Relaxed structures: P63/mmc Ti2GaN(10-10) on R-3m KLaS2(10-14)

3 cells of Ti2GaN(10-10) on 3 of KLaS2(10-14), with [1-210] along [20-2-1]; the film is strained by −2.2% and −3.2% in the plane and +1.8% along its normal. The learned potential PET-MAD placed the film on the substrate, for up to three pairs of terminations. DFT then relaxed up to 6 Å on each side of the interface, with the rest of the substrate held and the rest of the film rigid, and the same atoms of each slab alone.

The interface (30 Ga, 18 K, 18 La, 30 N, 36 S and 60 Ti atoms), relaxed in r2SCAN+rVV10:
192
Lattice="0 8.7787 0 -12.8157 0 0 0 0 44.8" pbc="T T F"
S -8.543 0.869 7.007
S -4.271 0.869 7.007
S 0.001 0.869 7.007
K -10.678 7.196 7.062
K -6.406 7.196 7.062
K -2.134 7.196 7.062
La -10.68 2.693 7.249
La -6.408 2.693 7.249
La -2.136 2.693 7.249
S -8.546 4.708 7.286
S -4.274 4.708 7.286
S -0.003 4.708 7.286
S -10.682 2.88 10.048
S -6.41 2.88 10.048
S -2.138 2.88 10.048
La -8.546 4.882 10.148
La -4.274 4.882 10.148
La -0.002 4.882 10.148
K -8.546 0.458 10.164
K -4.275 0.458 10.164
K -0.003 0.458 10.164
S -10.685 6.835 10.309
S -6.413 6.835 10.309
S -2.141 6.835 10.309
S -8.544 4.967 13.06
S -4.272 4.967 13.06
S 0 4.967 13.06
K -10.68 2.542 13.216
K -6.408 2.542 13.216
K -2.136 2.542 13.216
La -10.68 6.931 13.216
La -6.408 6.931 13.216
La -2.136 6.931 13.216
S -8.544 0.118 13.372
S -4.272 0.118 13.372
S 0 0.118 13.372
S -10.68 7.046 16.12
S -6.408 7.046 16.12
S -2.136 7.046 16.12
La -8.544 0.232 16.276
La -4.272 0.232 16.276
La 0 0.232 16.276
K -8.544 4.621 16.276
K -4.272 4.621 16.276
K 0 4.621 16.276
S -10.68 2.196 16.432
S -6.408 2.196 16.432
S -2.136 2.196 16.432
S -12.812 0.356 19.079
S -8.526 0.328 19.186
S -4.282 0.328 19.186
La -10.647 2.312 19.336
La -2.16 2.312 19.336
K -10.601 6.681 19.321
K -2.206 6.681 19.322
La -6.403 2.303 19.352
S -12.811 4.287 19.387
K -6.403 6.664 19.4
S -8.536 4.267 19.579
S -4.27 4.266 19.581
K -12.807 8.535 21.885
S -10.587 2.27 22.213
S -2.21 2.27 22.214
La -12.806 4.355 22.239
S -6.4 2.338 22.259
K -8.325 8.708 22.434
K -4.474 8.709 22.439
La -8.459 4.287 22.492
La -4.339 4.286 22.496
S -6.398 6.179 22.624
S -10.491 6.387 22.698
S -2.307 6.385 22.698
Ga -12.801 0.673 24.591
Ti -10.622 2.182 24.744
Ti -2.165 2.182 24.743
Ga -12.801 6.589 24.786
Ga -12.801 3.645 24.919
Ti -10.588 7.975 24.893
Ti -2.198 7.974 24.892
Ti -10.621 5.166 24.963
Ti -2.166 5.166 24.961
N -9.405 3.66 25.511
N -3.381 3.659 25.51
N -9.456 0.703 25.577
N -3.33 0.702 25.577
N -9.415 6.578 25.709
N -3.37 6.578 25.71
Ti -8.443 2.183 26.524
Ti -4.341 2.183 26.524
Ti -8.413 5.094 26.602
Ti -4.371 5.093 26.602
Ti -8.411 8.045 26.608
Ti -4.373 8.045 26.609
Ga -12.8 2.082 26.835
Ga -12.8 8.066 26.861
Ga -12.8 5.143 26.965
Ti -10.658 0.714 27.42
Ti -2.126 0.714 27.419
Ti -10.685 3.623 27.396
Ti -2.099 3.623 27.396
Ga -6.392 0.755 27.476
Ga -6.392 3.607 27.491
Ti -10.675 6.578 27.464
Ga -6.392 6.569 27.514
Ti -2.109 6.579 27.464
N -9.544 2.179 28.294
N -3.24 2.179 28.294
N -9.554 5.097 28.321
N -3.23 5.097 28.321
N -9.538 8.037 28.329
N -3.245 8.037 28.329
Ga -12.8 0.715 29.239
Ti -8.445 0.728 29.227
Ti -4.338 0.727 29.227
Ga -12.8 3.614 29.208
Ti -8.454 3.634 29.221
Ti -4.329 3.633 29.22
Ti -8.444 6.564 29.245
Ti -4.34 6.563 29.245
Ga -12.8 6.588 29.259
Ti -10.718 2.177 30.046
Ti -2.066 2.179 30.046
Ti -10.725 5.099 30.047
Ti -2.059 5.101 30.048
Ga -6.392 2.184 30.134
Ga -6.392 5.092 30.124
Ti -10.715 8.032 30.055
Ga -6.392 8.037 30.127
Ti -2.069 8.035 30.056
N -9.596 0.714 30.961
N -3.189 0.716 30.961
N -9.596 3.64 30.961
N -3.189 3.642 30.961
N -9.596 6.566 30.961
N -3.189 6.569 30.961
Ga -12.799 2.178 31.825
Ti -8.462 2.187 31.846
Ti -4.321 2.167 31.846
Ga -12.799 5.105 31.825
Ti -8.462 5.113 31.846
Ti -4.321 5.094 31.846
Ga -12.799 8.031 31.825
Ti -8.462 8.04 31.846
Ti -4.321 8.02 31.846
Ti -10.738 0.715 32.682
Ti -2.045 0.714 32.683
Ti -10.738 3.641 32.682
Ti -2.045 3.641 32.683
Ti -10.738 6.567 32.682
Ti -2.045 6.567 32.683
Ga -6.389 0.715 32.771
Ga -6.389 3.642 32.771
Ga -6.389 6.568 32.771
N -9.625 2.178 33.572
N -3.159 2.177 33.573
N -9.625 5.104 33.572
N -3.159 5.103 33.573
N -9.625 8.03 33.572
N -3.159 8.029 33.573
Ti -8.487 0.714 34.448
Ti -4.294 0.713 34.45
Ti -8.487 3.64 34.448
Ti -4.294 3.639 34.45
Ti -8.487 6.566 34.448
Ti -4.294 6.565 34.45
Ga -12.799 0.717 34.529
Ga -12.799 3.643 34.529
Ga -12.799 6.57 34.529
Ti -10.717 2.179 35.312
Ga -6.389 2.167 35.343
Ti -2.064 2.177 35.314
Ti -10.717 5.105 35.312
Ga -6.389 5.093 35.343
Ti -2.064 5.103 35.314
Ti -10.717 8.031 35.312
Ga -6.389 8.02 35.343
Ti -2.064 8.03 35.314
N -9.672 0.717 36.276
N -3.11 0.715 36.274
N -9.672 3.643 36.276
N -3.11 3.642 36.274
N -9.672 6.569 36.276
N -3.11 6.568 36.274
Ti -8.489 2.177 36.952
Ti -4.292 2.179 36.953
Ti -8.489 5.103 36.952
Ti -4.292 5.106 36.953
Ti -8.489 8.03 36.952
Ti -4.292 8.032 36.953
Ga -6.394 0.717 37.851
Ga -6.394 3.643 37.851
Ga -6.394 6.57 37.851

The strained slab of P63/mmc Ti2GaN(10-10) alone (30 Ga, 30 N and 60 Ti atoms), relaxed in r2SCAN+rVV10:
120
Lattice="0 8.7787 0 -12.8157 0 0 0 0 26.88" pbc="T T F"
Ga -12.8 0.712 6.529
Ga -12.8 3.638 6.529
Ga -12.8 6.564 6.529
Ti -10.677 2.175 7.42
Ti -2.107 2.175 7.42
Ti -10.677 5.101 7.42
Ti -2.107 5.101 7.42
Ti -10.677 8.027 7.42
Ti -2.107 8.027 7.42
N -9.483 0.712 8.102
N -3.301 0.712 8.102
N -9.483 3.638 8.102
N -3.301 3.638 8.102
N -9.483 6.564 8.102
N -3.301 6.564 8.102
Ga -12.8 2.174 9.028
Ga -12.8 5.101 9.028
Ga -12.8 8.027 9.028
Ti -8.463 2.175 9.075
Ti -4.322 2.175 9.075
Ti -8.463 5.101 9.075
Ti -4.322 5.101 9.075
Ti -8.463 8.027 9.075
Ti -4.322 8.027 9.075
Ti -10.709 0.712 9.925
Ti -2.076 0.712 9.925
Ti -10.709 3.638 9.925
Ti -2.076 3.638 9.925
Ti -10.709 6.564 9.925
Ti -2.076 6.564 9.925
Ga -6.392 0.712 9.967
Ga -6.392 3.638 9.967
Ga -6.392 6.564 9.967
N -9.575 2.175 10.808
N -3.21 2.175 10.808
N -9.575 5.101 10.808
N -3.21 5.101 10.808
N -9.575 8.027 10.808
N -3.21 8.027 10.808
Ga -12.8 0.712 11.612
Ga -12.8 3.638 11.612
Ga -12.8 6.564 11.612
Ti -8.463 0.712 11.709
Ti -4.322 0.711 11.709
Ti -8.463 3.638 11.709
Ti -4.322 3.637 11.709
Ti -8.463 6.565 11.709
Ti -4.322 6.563 11.709
Ti -10.733 2.174 12.537
Ti -2.052 2.176 12.537
Ti -10.733 5.1 12.537
Ti -2.052 5.102 12.537
Ti -10.733 8.026 12.537
Ti -2.052 8.028 12.537
Ga -6.392 2.174 12.594
Ga -6.392 5.1 12.594
Ga -6.392 8.027 12.594
N -9.596 0.711 13.441
N -3.189 0.713 13.441
N -9.596 3.637 13.441
N -3.189 3.639 13.441
N -9.596 6.563 13.441
N -3.189 6.565 13.441
Ga -12.799 2.175 14.304
Ti -8.463 2.184 14.326
Ti -4.321 2.164 14.325
Ga -12.799 5.101 14.304
Ti -8.463 5.11 14.326
Ti -4.321 5.09 14.325
Ga -12.799 8.027 14.304
Ti -8.463 8.036 14.326
Ti -4.321 8.017 14.325
Ti -10.739 0.712 15.161
Ti -2.045 0.711 15.162
Ti -10.739 3.638 15.161
Ti -2.045 3.637 15.162
Ti -10.739 6.564 15.161
Ti -2.045 6.564 15.162
Ga -6.39 0.712 15.251
Ga -6.39 3.638 15.251
Ga -6.39 6.564 15.251
N -9.626 2.175 16.052
N -3.159 2.173 16.052
N -9.626 5.101 16.052
N -3.159 5.1 16.052
N -9.626 8.027 16.052
N -3.159 8.026 16.052
Ti -8.488 0.71 16.927
Ti -4.295 0.709 16.929
Ti -8.488 3.637 16.927
Ti -4.295 3.635 16.929
Ti -8.488 6.563 16.927
Ti -4.295 6.562 16.929
Ga -12.799 0.714 17.009
Ga -12.799 3.64 17.009
Ga -12.799 6.566 17.009
Ti -10.718 2.175 17.792
Ga -6.39 2.164 17.822
Ti -2.065 2.174 17.794
Ti -10.718 5.102 17.792
Ga -6.39 5.09 17.822
Ti -2.065 5.1 17.794
Ti -10.718 8.028 17.792
Ga -6.39 8.016 17.822
Ti -2.065 8.026 17.794
N -9.673 0.714 18.756
N -3.11 0.712 18.754
N -9.673 3.64 18.756
N -3.11 3.638 18.754
N -9.673 6.566 18.756
N -3.11 6.564 18.754
Ti -8.489 2.174 19.432
Ti -4.293 2.176 19.432
Ti -8.489 5.1 19.432
Ti -4.293 5.102 19.432
Ti -8.489 8.026 19.432
Ti -4.293 8.028 19.432
Ga -6.394 0.714 20.331
Ga -6.394 3.64 20.331
Ga -6.394 6.566 20.331
